Relaxed structures from a DFT study of interstitial P in HfZrO4 (P21)

They can include metastable forms and reference structures, such as a clean host or a free molecule. Learned potentials proposed many of the starting structures, and made any amorphous part.

A periodic cell (Hf16O64PZr16, charge +5), relaxed in HSE06:
97
Lattice="-0.0046 0 10.5321 10.0993 0 5.2652 -0.0023 10.1551 5.266" pbc="T T T"
Zr 1.143 2.492 2.523
O 2.722 3.167 3.533
O 5.114 1.237 3.743
O 0.135 1.244 3.793
O 0.243 6.314 3.793
O 0.085 3.778 4.099
O 2.712 0.602 4.263
O 2.676 6.044 4.689
Hf 3.637 2.169 5.21
Hf 1.07 5.075 5.498
O 2.287 3.458 6.048
O 2.297 8.536 6.047
O 7.442 3.297 6.127
O 5.008 1.19 6.396
O 9.944 1.251 6.443
O 4.867 6.311 6.424
O 2.421 0.953 6.803
O 7.332 0.63 7.037
O 7.377 5.959 7.123
O 5.201 3.839 7.196
O 2.131 5.805 7.278
Zr 1.195 2.527 7.663
Zr 1.191 7.593 7.696
Zr 6.248 7.62 7.691
Zr 6.457 2.336 7.758
Zr 3.86 10.138 7.897
Zr 3.855 5.024 8.048
Zr 8.965 5.092 8.054
O 2.796 3.21 8.635
O 2.883 8.287 8.567
O 7.904 8.428 8.613
O 7.669 3.563 8.842
O 0.167 1.242 9.024
O 5.241 6.333 8.991
O 5.111 1.375 9.054
O 0.175 6.321 9.106
O 5.246 8.911 9.2
O 0.12 3.769 9.31
O 0.161 8.842 9.285
O 2.709 0.585 9.491
O 7.764 0.943 9.576
O 7.996 5.944 9.734
O 2.892 5.763 10.025
O 4.618 4.12 10.063
Hf 3.609 2.148 10.324
Hf 3.926 7.725 10.259
Hf 8.954 7.656 10.307
Hf 8.866 2.532 10.398
Hf 6.279 0.045 10.646
Hf 0.98 5.06 10.588
Hf 6.476 5.059 10.579
Hf 1.134 10.06 10.648
Hf 6.298 10.072 10.588
O 2.53 3.682 11.221
O 7.268 8.316 11.215
O 2.258 8.382 11.249
O 7.163 3.302 11.311
P 3.712 4.909 11.273
O 4.808 6.176 11.43
O 9.945 1.227 11.652
O 4.935 1.314 11.662
O 9.872 6.359 11.737
O 4.909 8.777 11.851
O 9.951 8.883 11.873
O 2.392 1.113 12.012
O 9.869 3.778 11.968
O 7.292 0.859 12.348
O 4.682 4.043 12.363
O 2.67 5.64 12.398
O 7.195 5.812 12.37
Zr 6.192 2.525 13.046
Zr 1.256 7.631 13.021
Zr 6.27 7.587 13.001
Zr 3.927 10.1 13.178
Zr 8.848 5.083 13.331
Zr 8.948 10.083 13.27
O 2.949 8.319 13.821
O 7.918 8.316 13.869
O 7.779 3.348 13.957
Zr 3.806 4.918 14.046
O 5.254 6.336 14.417
O 0.242 8.853 14.51
O 5.287 8.955 14.504
O 7.874 0.786 14.963
O 5.07 3.679 15.062
O 7.916 5.814 15.091
Hf 8.906 2.463 15.569
Hf 8.904 7.584 15.643
Hf 3.932 7.704 15.628
Hf 1.115 10.114 15.896
Hf 6.311 4.997 16.13
O 7.341 8.517 16.502
O 10.049 6.347 17.01
O 4.927 8.904 17.12
O 10.073 3.802 17.219
O 9.991 8.855 17.203
Zr 8.902 10.14 18.492

A periodic cell (Hf16O64PZr16, charge +4, net moment 1 μB), relaxed in HSE06:
97
Lattice="-0.0046 0 10.5321 10.0993 0 5.2652 -0.0023 10.1551 5.266" pbc="T T T"
O 2.129 0.673 1.845
Zr 1.149 2.613 2.503
Zr 3.888 0.009 3.298
O 2.879 3.223 3.362
O 0.2 1.293 3.871
O 0.177 6.364 3.861
O 5.306 1.339 3.995
O 0.202 3.838 4.042
O 2.846 5.789 4.512
O 7.947 0.733 4.571
O 2.787 0.844 4.719
Hf 3.89 2.636 5.179
Hf 1.154 5.109 5.444
Hf 1.098 0.006 5.514
Hf 6.277 0.028 5.5
O 7.215 3.289 5.996
O 2.197 3.366 6.043
O 2.36 8.727 5.973
O 4.889 6.397 6.444
O 4.84 1.286 6.526
O 9.818 1.329 6.529
O 4.868 3.846 6.694
O 2.214 5.968 7.128
O 7.19 0.719 7.243
O 7.231 5.832 7.192
O 2.13 0.721 7.326
Zr 1.151 2.581 7.73
Zr 6.254 7.569 7.744
Zr 6.22 2.561 7.765
Zr 1.151 7.642 7.811
Zr 3.848 5.124 8.032
Zr 8.915 0.024 8.104
Zr 8.925 5.098 8.059
O 2.854 3.251 8.643
O 7.921 3.281 8.624
O 7.89 8.333 8.593
O 2.861 8.345 8.682
O 0.142 1.313 9.135
O 0.185 6.392 9.129
O 5.202 6.359 9.091
O 5.154 1.293 9.178
O 0.165 3.841 9.307
O 5.24 3.851 9.303
O 0.168 8.916 9.353
O 5.264 8.867 9.357
O 7.933 0.76 9.832
O 2.85 5.774 9.811
O 7.903 5.815 9.816
O 2.916 0.537 10.079
Hf 3.881 2.683 10.339
Hf 8.929 2.584 10.358
Hf 3.85 7.536 10.413
Hf 8.881 7.577 10.352
Hf 0.81 0.055 10.633
Hf 1.153 5.082 10.704
Hf 6.252 5.056 10.699
O 7.217 3.24 11.255
O 2.166 3.264 11.26
O 2.178 8.38 11.261
O 7.255 8.371 11.251
O 4.876 6.295 11.728
O 4.504 1.131 11.76
O 9.852 1.298 11.782
O 9.925 6.399 11.761
O 4.865 3.736 11.928
O 9.894 3.852 11.922
O 4.857 8.871 11.912
O 9.939 8.915 11.931
O 7.058 0.706 12.447
O 2.174 5.807 12.428
O 7.241 5.797 12.433
Zr 1.159 7.614 12.976
Zr 6.266 7.616 12.967
Zr 6.262 2.575 13.062
Zr 3.894 10.11 13.245
Zr 8.819 0.016 13.3
Zr 3.844 5.027 13.291
Zr 8.924 5.124 13.325
O 7.9 3.288 13.889
O 2.854 8.32 13.865
O 7.934 8.352 13.887
O 5.228 6.33 14.332
O 5.273 8.879 14.472
O 5.223 3.846 14.593
O 0.101 8.889 14.568
O 7.911 5.826 15.089
Hf 3.929 7.491 15.45
Hf 8.889 2.613 15.643
Hf 8.891 7.626 15.645
Hf 6.277 10.154 15.87
Hf 6.24 5.086 15.964
O 7.155 8.376 16.497
P 3.323 10.054 16.772
O 4.649 8.995 16.884
O 9.903 6.365 17.005
O 9.905 3.841 17.205
O 9.864 8.903 17.22

A periodic cell (Hf16O64PZr16, charge +3), relaxed in HSE06:
97
Lattice="-0.0046 0 10.5321 10.0993 0 5.2652 -0.0023 10.1551 5.266" pbc="T T T"
O 2.003 0.437 1.964
P 0.951 1.531 2.371
Zr 3.932 0.018 2.873
O 0.147 1.054 3.641
O 0.209 6.191 3.764
O 5.272 1.288 3.911
O 0.145 3.757 4.182
O 2.835 0.764 4.534
O 2.838 5.682 4.47
O 7.944 0.738 4.594
Hf 3.896 2.562 5.135
Hf 6.228 0.039 5.436
Hf 1.158 5.098 5.576
O 2.147 8.251 5.923
O 2.205 3.284 5.977
O 7.265 3.296 6.029
O 10.004 1.223 6.459
O 4.85 1.283 6.501
O 4.834 6.348 6.485
O 4.883 3.817 6.679
O 2.174 0.673 7.194
O 7.194 0.737 7.193
O 2.172 5.827 7.206
O 7.208 5.882 7.177
Zr 1.186 2.5 7.716
Zr 1.169 7.647 7.746
Zr 6.192 7.664 7.718
Zr 6.19 2.541 7.756
Zr 3.872 0.001 8.074
Zr 3.88 5.088 8.06
Zr 8.752 5.054 8.062
O 2.856 3.263 8.607
O 7.882 3.275 8.646
O 2.862 8.383 8.626
O 7.874 8.358 8.639
O 0.15 6.327 9.045
O 0.167 1.203 9.079
O 5.238 6.371 9.127
O 5.211 1.282 9.154
O 0.182 3.77 9.299
O 5.211 3.824 9.324
O 5.23 8.926 9.302
O 0.138 8.812 9.364
O 7.891 0.698 9.804
O 7.885 5.832 9.832
O 2.861 5.877 9.772
O 2.844 0.729 9.868
Hf 3.87 7.63 10.334
Hf 8.856 2.499 10.389
Hf 3.829 2.569 10.381
Hf 8.871 7.591 10.363
Hf 1.151 5.121 10.494
Hf 6.173 0.014 10.71
Hf 6.208 5.078 10.685
Hf 1.211 10.058 10.725
O 2.213 3.403 11.222
O 7.263 3.294 11.262
O 2.192 8.301 11.26
O 7.282 8.42 11.31
O 9.946 1.24 11.637
O 9.864 6.354 11.737
O 4.787 1.285 11.805
O 4.861 6.384 11.752
O 4.925 3.837 11.933
O 4.854 8.912 11.915
O 9.905 8.877 11.918
O 9.925 3.797 11.988
O 7.207 0.745 12.44
O 2.24 5.687 12.417
O 7.163 5.797 12.467
Zr 6.229 2.544 13.008
Zr 1.168 7.566 12.99
Zr 6.177 7.646 12.967
Zr 1.471 3.945 13.187
Zr 8.863 5.068 13.309
Zr 8.7 9.921 13.315
Zr 4.136 5.14 13.357
O 3.14 3.209 13.826
O 7.928 3.228 13.892
O 7.872 8.22 13.92
O 2.856 8.322 13.889
O 5.294 6.403 14.451
O 0.153 8.767 14.543
O 5.334 3.849 14.591
O 5.215 8.899 14.577
O 7.948 5.746 15.129
Hf 8.902 2.571 15.608
Hf 3.867 7.604 15.634
Hf 8.902 7.574 15.688
Hf 1.176 9.988 15.785
Hf 6.248 5.083 15.997
O 7.22 8.386 16.522
O 9.997 6.368 16.942
O 9.879 3.902 17.189
O 4.815 8.903 17.191
O 9.917 8.868 17.245
Zr 8.872 10.133 18.57

A periodic cell (Hf16O64PZr16, charge +2, net moment 1 μB), relaxed in HSE06:
97
Lattice="-0.0046 0 10.5321 10.0993 0 5.2652 -0.0023 10.1551 5.266" pbc="T T T"
O 2.222 0.85 1.871
Zr 1.143 2.557 2.535
Zr 3.865 0.013 2.758
O 2.854 3.264 3.335
O 0.216 1.29 3.847
O 5.219 1.255 3.827
O 0.155 6.358 3.896
O 0.196 3.828 4.091
O 2.87 0.712 4.54
O 7.908 0.752 4.519
O 2.839 5.848 4.571
Hf 3.873 2.506 5.103
Hf 6.251 0.006 5.421
Hf 1.165 5.09 5.466
O 7.252 3.267 5.948
O 2.218 3.306 5.985
O 2.213 8.406 6.01
O 4.892 1.265 6.453
O 9.95 1.304 6.471
O 4.85 6.329 6.464
O 4.883 3.792 6.654
O 2.199 0.747 7.166
O 7.265 0.711 7.15
O 7.138 5.726 7.256
O 2.188 5.81 7.255
Zr 1.203 2.546 7.73
Zr 6.305 2.533 7.682
Zr 1.179 7.649 7.729
Zr 6.212 7.58 7.767
Zr 3.911 5.001 7.964
Zr 8.936 0.024 8.054
Zr 8.853 5.087 8.152
O 2.94 3.233 8.588
O 8.012 3.196 8.591
O 7.924 8.322 8.608
O 2.861 8.351 8.643
O 5.277 1.222 9.072
O 0.198 1.278 9.116
O 5.06 6.321 9.144
O 0.112 6.403 9.133
O 5.438 3.726 9.217
O 0.146 3.819 9.331
O 0.188 8.915 9.305
O 5.262 8.894 9.311
O 7.95 0.699 9.831
O 2.873 0.762 9.79
O 7.85 5.83 9.848
O 2.608 5.838 9.987
Hf 4.064 2.432 10.238
Hf 8.94 2.526 10.384
Hf 8.919 7.635 10.369
Hf 3.907 7.756 10.378
Hf 1.19 0.023 10.694
Hf 6.21 5.021 10.721
Hf 0.711 5.186 10.732
Hf 1.187 10.152 10.705
P 3.311 4.779 10.957
O 2.251 3.553 11.136
O 7.297 3.288 11.245
O 7.231 8.36 11.244
O 2.193 8.367 11.275
O 4.911 1.214 11.696
O 9.947 1.282 11.744
O 4.824 6.383 11.737
O 9.908 6.367 11.762
O 4.865 8.903 11.921
O 9.924 8.914 11.933
O 9.945 3.823 11.966
O 5.01 3.709 12.068
O 7.264 0.684 12.428
O 2.022 5.76 12.45
O 7.191 5.814 12.458
Zr 6.296 2.466 13.036
Zr 1.163 7.633 13.034
Zr 6.224 7.631 12.995
Zr 8.874 5.085 13.294
Zr 3.855 10.141 13.308
Zr 3.886 5.062 13.463
O 7.928 3.277 13.876
O 2.859 8.341 13.889
O 7.899 8.366 13.878
O 5.257 6.356 14.41
O 5.208 3.807 14.642
O 0.187 8.899 14.593
O 5.222 8.878 14.581
O 7.944 5.801 15.119
Hf 8.904 2.502 15.608
Hf 3.881 7.632 15.648
Hf 8.87 7.699 15.607
Hf 6.238 5.081 15.964
Hf 6.261 10.099 15.961
O 7.195 8.3 16.527
O 9.701 6.43 17.105
O 9.878 3.825 17.224
O 4.863 8.856 17.227
O 9.923 8.906 17.195
Zr 8.941 10.144 18.585

A periodic cell (Hf16O64PZr16, charge +1), relaxed in HSE06:
97
Lattice="-0.0046 0 10.5321 10.0993 0 5.2652 -0.0023 10.1551 5.266" pbc="T T T"
O 2.21 0.822 1.884
Zr 1.151 2.563 2.515
Zr 3.865 0.011 2.76
O 2.858 3.252 3.325
O 0.22 1.293 3.841
O 5.22 1.251 3.824
O 0.114 6.378 3.926
O 0.206 3.839 4.081
O 2.874 0.711 4.542
O 2.819 5.865 4.584
Hf 3.876 2.519 5.099
Hf 6.249 0.006 5.419
Hf 1.165 5.099 5.467
O 7.254 3.277 5.936
O 2.207 3.303 5.969
O 2.206 8.396 6.013
O 4.896 1.271 6.444
O 9.95 1.304 6.463
O 4.842 6.332 6.466
O 4.873 3.8 6.65
O 7.272 0.712 7.143
O 2.194 0.749 7.166
O 7.132 5.724 7.249
O 2.184 5.796 7.276
Zr 6.31 2.535 7.664
Zr 1.198 2.552 7.725
Zr 1.182 7.646 7.738
Zr 6.207 7.576 7.762
Zr 3.907 4.99 8.01
Zr 8.937 0.024 8.055
Zr 8.855 5.095 8.143
O 2.952 3.203 8.557
O 8.033 3.188 8.573
O 2.865 8.34 8.643
O 7.915 8.328 8.61
O 5.283 1.213 9.058
O 0.197 1.285 9.112
O 5.073 6.322 9.132
O 5.487 3.709 9.187
O 0.125 6.406 9.157
O 0.165 3.834 9.338
O 0.191 8.917 9.306
O 5.256 8.889 9.315
O 2.873 0.745 9.791
O 7.951 0.697 9.831
O 7.841 5.832 9.838
O 2.644 5.819 10.037
Hf 4.06 2.444 10.218
Hf 8.95 2.531 10.371
Hf 8.911 7.637 10.381
Hf 3.903 7.738 10.387
Hf 1.194 0.02 10.696
Hf 6.211 5.009 10.711
Hf 1.191 10.153 10.706
Hf 0.763 5.199 10.764
P 3.391 4.715 11.009
O 2.257 3.478 11.132
O 7.313 3.273 11.238
O 7.229 8.374 11.246
O 2.194 8.376 11.276
O 4.905 1.218 11.693
O 9.945 1.286 11.742
O 4.894 6.413 11.708
O 9.91 6.373 11.779
O 4.861 8.909 11.925
O 9.925 8.914 11.942
O 9.943 3.828 11.964
O 5.046 3.709 12.073
O 7.259 0.678 12.428
O 7.217 5.81 12.448
O 1.885 5.809 12.56
Zr 6.305 2.467 13.041
Zr 1.149 7.631 13.048
Zr 6.22 7.617 12.992
Zr 8.886 5.095 13.309
Zr 3.851 10.141 13.309
Zr 3.832 5.067 13.402
O 7.944 3.278 13.871
O 2.853 8.352 13.893
O 7.903 8.367 13.869
O 5.236 6.357 14.394
O 5.21 3.801 14.636
O 0.166 8.913 14.61
O 5.222 8.875 14.581
O 7.897 0.769 15.047
O 7.916 5.818 15.101
Hf 8.917 2.52 15.607
Hf 3.875 7.624 15.642
Hf 8.865 7.699 15.605
Hf 6.213 5.087 15.95
Hf 6.253 10.104 15.956
O 7.187 8.301 16.521
O 9.665 6.428 17.092
O 9.882 3.826 17.217
O 4.861 8.859 17.228
O 9.91 8.911 17.191
Zr 8.938 10.147 18.588

A periodic cell (Hf16O64PZr16, net moment 1 μB), relaxed in HSE06:
97
Lattice="-0.0046 0 10.5321 10.0993 0 5.2652 -0.0023 10.1551 5.266" pbc="T T T"
O 2.063 0.476 2.071
Zr 1.136 2.518 2.541
O 2.876 3.243 3.283
O 5.235 1.263 3.844
O 0.186 1.317 3.886
O 0.17 6.405 3.892
O 0.203 3.86 4.062
O 2.871 0.752 4.573
O 2.878 5.801 4.567
Hf 3.878 2.545 5.112
Hf 1.174 0.049 5.442
Hf 6.256 0.015 5.408
Hf 1.18 5.132 5.444
O 2.165 8.32 5.928
O 2.186 3.302 5.951
O 7.287 3.321 5.969
O 4.889 1.274 6.435
O 9.882 1.331 6.52
O 4.84 6.352 6.489
O 4.877 3.818 6.702
O 7.25 0.737 7.145
O 2.168 0.745 7.197
O 2.168 5.8 7.216
O 7.164 5.767 7.246
Zr 1.178 2.598 7.717
Zr 6.291 2.569 7.682
Zr 1.205 7.708 7.7
Zr 6.207 7.599 7.778
Zr 8.92 0.049 8.049
Zr 3.852 5.052 8.075
Zr 8.894 5.126 8.113
Zr 3.869 10.138 8.08
O 2.93 3.159 8.546
O 8.004 3.233 8.578
O 2.908 8.319 8.607
O 7.923 8.371 8.614
O 5.337 1.163 8.999
O 5.17 6.308 9.145
O 0.085 6.51 9.078
O 0.228 1.354 9.16
O 5.358 3.734 9.292
O 0.209 3.939 9.33
O 5.238 8.874 9.327
O 0.187 8.964 9.301
O 2.974 0.502 9.775
O 7.946 0.719 9.842
O 7.896 5.824 9.842
O 2.72 5.923 9.808
Hf 4.057 2.24 10.171
Hf 8.943 2.575 10.377
Hf 3.841 7.617 10.372
Hf 8.925 7.655 10.372
Hf 1.209 0.068 10.74
Hf 6.209 5.028 10.736
Hf 0.858 5.418 10.683
P 2.742 4.04 11.038
O 2.225 2.46 11.221
O 7.3 3.269 11.243
O 2.17 8.423 11.238
O 7.243 8.382 11.236
O 4.918 1.248 11.725
O 4.817 6.334 11.738
O 9.922 6.404 11.749
O 9.925 1.343 11.772
O 9.928 3.875 11.941
O 4.883 8.867 11.908
O 9.904 8.938 11.919
O 5.154 3.884 12.174
O 7.258 0.695 12.444
O 7.247 5.869 12.434
O 2.066 5.991 12.491
Zr 6.216 7.619 12.989
Zr 1.148 7.714 13.04
Zr 6.306 2.522 13.074
Zr 3.859 10.081 13.238
Zr 3.835 5.092 13.332
Zr 8.904 5.148 13.299
Zr 8.94 0.056 13.356
O 2.913 8.286 13.833
O 7.972 3.32 13.884
O 7.885 8.405 13.87
O 5.248 6.341 14.383
O 5.253 8.853 14.578
O 0.185 8.969 14.611
O 5.215 3.806 14.683
O 7.908 0.83 15.064
O 7.922 5.856 15.111
Hf 8.979 2.616 15.633
Hf 3.88 7.622 15.62
Hf 8.855 7.754 15.598
Hf 6.214 5.107 15.973
Hf 6.271 10.101 15.969
O 7.185 8.321 16.531
O 9.704 6.522 17.114
O 10 3.907 17.188
O 4.856 8.878 17.22
O 9.892 8.987 17.186

A periodic cell (Hf16O64PZr16, charge -1), relaxed in HSE06:
97
Lattice="-0.0046 0 10.5321 10.0993 0 5.2652 -0.0023 10.1551 5.266" pbc="T T T"
P 1.65 0.29 1.867
Zr 1.082 2.647 2.482
O 2.725 3.475 3.516
O 0.178 6.317 3.834
O 5.248 1.26 3.875
O 0.213 1.362 4.054
O 0.108 3.849 4.079
O 2.881 5.844 4.547
O 2.884 0.667 4.606
O 7.9 0.726 4.553
Hf 3.831 2.532 5.076
Hf 1.198 5.093 5.426
Hf 1.137 0.042 5.456
O 2.136 8.02 5.846
O 2.169 3.238 6.026
O 7.214 3.255 5.959
O 4.825 1.271 6.461
O 4.85 6.305 6.456
O 4.858 3.783 6.697
O 9.423 1.601 6.795
O 7.103 0.598 7.231
O 2.134 0.701 7.238
O 2.136 5.712 7.221
O 7.195 5.777 7.178
Zr 6.238 2.523 7.744
Zr 6.205 7.579 7.715
Zr 1.187 7.667 7.689
Zr 1.165 2.557 7.766
Zr 3.941 0.061 8.009
Zr 8.992 0.076 8.048
Zr 3.837 5.033 8.09
Zr 8.883 5.094 8.081
Zr 3.944 10.035 8.147
O 7.868 3.305 8.648
O 2.969 8.139 8.584
O 7.834 8.324 8.585
O 2.866 3.213 8.652
O 5.27 1.272 9.085
O 5.229 6.311 9.109
O 0.169 6.372 9.085
O 0.211 1.191 9.2
O 0.174 3.801 9.309
O 0.183 8.91 9.282
O 5.244 8.853 9.345
O 5.193 3.784 9.38
O 2.997 0.752 9.813
O 7.934 0.754 9.81
O 2.87 5.764 9.846
O 7.875 5.814 9.836
Hf 8.873 7.59 10.35
Hf 8.919 2.568 10.403
Hf 3.86 7.558 10.372
Hf 3.828 2.53 10.476
Hf 6.202 5.048 10.702
Hf 1.137 5.112 10.669
Hf 6.228 10.152 10.72
O 2.132 3.395 11.241
O 2.163 8.343 11.214
O 7.192 8.314 11.207
O 7.225 3.292 11.273
O 5.05 1.274 11.642
O 4.867 6.317 11.731
O 9.9 6.363 11.727
O 9.865 1.303 11.842
O 9.905 8.947 11.769
O 9.915 3.83 11.942
O 4.818 8.855 11.937
O 4.829 3.777 12.001
O 7.221 0.67 12.44
O 2.174 5.877 12.424
O 7.22 5.801 12.451
O 2.84 1.471 12.593
Zr 1.105 7.594 12.873
Zr 6.222 2.509 12.994
Zr 6.238 7.619 12.971
Zr 8.869 0.012 13.309
Zr 3.822 5.067 13.348
Zr 8.906 5.081 13.313
O 7.924 8.333 13.829
O 7.908 3.25 13.861
O 2.678 8.541 13.981
O 5.224 6.342 14.363
O 0.02 8.74 14.357
O 5.204 8.879 14.527
O 5.2 3.791 14.591
O 7.899 5.794 15.081
Hf 1.435 9.734 15.34
Hf 8.912 2.52 15.637
Hf 3.942 7.552 15.618
Hf 8.892 7.641 15.563
Hf 6.252 10.141 15.895
Hf 6.227 5.03 15.959
O 7.189 8.302 16.456
O 9.871 6.412 16.975
O 9.853 8.926 17.108
O 9.908 3.955 17.194
O 4.831 8.861 17.173

A periodic cell (Hf16O64PZr16, charge -2, net moment 1 μB), relaxed in HSE06:
97
Lattice="-0.0046 0 10.5321 10.0993 0 5.2652 -0.0023 10.1551 5.266" pbc="T T T"
O 1.878 0.314 2.085
Zr 1.221 2.48 2.74
Zr 3.785 0.063 2.812
O 3.269 2.08 2.956
O 2.317 4.02 3.621
O 0.164 6.339 3.786
O 5.388 1.256 3.895
O 0.168 1.255 3.988
O 7.966 0.738 4.582
O 2.938 0.473 4.741
Hf 3.822 2.465 4.94
Hf 1.272 5.002 5.258
Hf 6.226 0.018 5.398
O 2.132 3.104 5.911
O 7.199 3.3 5.876
O 2.128 8.345 5.893
O 4.83 1.33 6.416
O 4.832 6.433 6.44
O 9.781 1.324 6.582
O 4.832 3.888 6.563
O 2.133 5.715 7.107
O 7.177 0.7 7.155
O 7.144 5.783 7.161
O 2.087 0.673 7.257
Zr 6.22 2.597 7.589
Zr 1.155 7.678 7.626
Zr 1.183 2.579 7.718
Zr 6.185 7.652 7.73
Zr 3.85 0.032 8.008
Zr 8.914 0.042 8.028
Zr 3.832 5.115 7.998
Zr 8.855 5.072 8.037
O 2.994 3.189 8.476
O 2.875 8.242 8.537
O 7.881 3.188 8.555
O 7.906 8.365 8.571
O 5.325 1.272 9.013
O 0.133 6.42 9.053
O 5.185 6.387 9.101
O 0.198 1.34 9.162
O 5.338 3.888 9.187
O 0.177 3.896 9.282
O 0.155 8.911 9.278
O 5.2 8.908 9.28
O 10.056 3.806 9.38
O 7.924 0.701 9.818
O 2.814 5.83 9.751
O 7.855 5.847 9.788
O 3.012 0.546 9.854
Hf 4.211 2.51 10.218
Hf 8.929 7.63 10.326
Hf 3.808 7.659 10.308
Hf 8.834 2.535 10.414
Hf 1.19 0.092 10.731
Hf 6.18 5.161 10.679
Hf 1.07 5.301 10.661
Hf 1.121 10.143 10.742
P 2.022 2.986 11.018
O 7.159 3.316 11.21
O 2.083 8.307 11.183
O 7.203 8.322 11.179
O 4.977 1.293 11.666
O 4.822 6.415 11.708
O 9.896 6.36 11.673
O 9.876 1.316 11.803
O 9.915 3.828 11.937
O 4.802 3.871 11.859
O 4.845 8.931 11.889
O 9.833 8.903 11.867
O 2.15 5.938 12.341
O 7.256 0.755 12.432
O 7.186 5.815 12.425
Zr 6.203 7.669 12.942
Zr 6.167 2.581 12.995
Zr 1.145 7.681 12.999
Zr 8.909 5.109 13.256
Zr 3.782 5.213 13.334
Zr 8.912 0.063 13.358
O 7.901 3.273 13.835
O 2.908 8.351 13.766
O 7.895 8.356 13.822
O 5.226 6.401 14.355
O 5.12 3.858 14.486
O 5.274 8.931 14.519
O 0.193 8.93 14.57
O 7.892 5.835 15.055
O 2.866 6.081 15.087
Hf 8.957 2.599 15.648
Hf 8.873 7.664 15.567
Hf 3.864 7.763 15.597
Hf 6.162 5.136 15.912
Hf 6.258 10.13 15.95
O 7.194 8.335 16.481
O 9.808 6.46 17.001
O 9.818 3.923 17.175
O 9.868 8.945 17.193
O 4.848 8.959 17.195

A periodic cell (Hf16O64PZr16, charge -3), relaxed in HSE06:
97
Lattice="-0.0046 0 10.5321 10.0993 0 5.2652 -0.0023 10.1551 5.266" pbc="T T T"
O 1.895 0.304 2.092
Zr 1.299 2.485 2.723
Zr 3.8 0.059 2.828
O 3.304 2.064 3.007
O 2.344 4.018 3.638
O 0.168 6.348 3.785
O 5.404 1.257 3.917
O 0.181 1.266 3.979
O 7.962 0.716 4.587
O 2.954 0.449 4.765
Hf 3.832 2.464 4.969
Hf 1.279 4.994 5.26
Hf 6.235 0.022 5.411
Hf 1.124 0.003 5.478
O 2.127 3.095 5.915
O 7.214 3.29 5.888
O 2.126 8.344 5.893
O 4.829 1.332 6.438
O 4.84 6.436 6.426
O 9.736 1.301 6.595
O 4.853 3.894 6.567
O 2.134 5.714 7.107
O 7.156 0.693 7.182
O 7.149 5.793 7.157
O 2.087 0.679 7.275
Zr 6.217 2.6 7.614
Zr 1.158 7.687 7.622
Zr 6.186 7.653 7.717
Zr 1.185 2.587 7.756
Zr 3.857 0.036 8.015
Zr 8.918 0.051 8.039
Zr 3.837 5.112 7.997
Zr 8.863 5.083 8.039
O 3.028 3.202 8.422
O 2.885 8.225 8.537
O 7.872 3.209 8.569
O 7.911 8.349 8.565
O 5.303 1.295 9.047
O 0.144 6.432 9.05
O 0.131 1.32 9.1
O 5.19 6.391 9.094
O 5.316 3.889 9.213
O 0.081 3.953 9.206
O 0.161 8.922 9.28
O 5.207 8.908 9.281
O 10.068 3.821 9.365
O 7.922 0.716 9.821
O 2.823 5.798 9.763
O 7.859 5.854 9.796
O 3.033 0.485 9.863
Hf 4.139 2.528 10.267
Hf 8.94 7.644 10.322
Hf 3.809 7.656 10.311
Hf 8.853 2.549 10.406
Hf 1.072 5.234 10.649
Hf 1.186 0.13 10.73
Hf 6.183 5.157 10.674
P 1.876 2.85 10.928
O 7.174 3.324 11.215
O 2.088 8.309 11.181
O 7.209 8.323 11.178
O 4.956 1.296 11.681
O 4.818 6.417 11.7
O 9.897 6.366 11.668
O 9.876 1.319 11.79
O 9.921 3.83 11.918
O 4.812 3.879 11.876
O 4.846 8.929 11.889
O 9.838 8.908 11.867
O 2.146 5.919 12.338
O 7.239 0.76 12.43
O 7.165 5.823 12.425
Zr 6.21 7.669 12.942
Zr 6.165 2.589 13.005
Zr 1.153 7.675 12.986
Zr 8.91 5.122 13.236
Zr 8.893 0.055 13.34
Zr 3.786 5.215 13.329
O 2.921 8.333 13.749
O 7.867 3.281 13.839
O 7.905 8.352 13.818
O 5.224 6.403 14.349
O 5.116 3.861 14.501
O 5.286 8.935 14.515
O 0.204 8.935 14.562
O 7.888 5.852 15.047
O 2.864 6.086 15.089
Hf 9 2.602 15.648
Hf 8.887 7.661 15.566
Hf 3.859 7.773 15.591
Hf 6.178 5.127 15.907
Hf 6.245 10.153 15.945
O 7.205 8.355 16.477
O 9.823 6.452 16.989
O 9.784 3.941 17.173
O 9.874 8.944 17.185
O 4.85 8.962 17.192
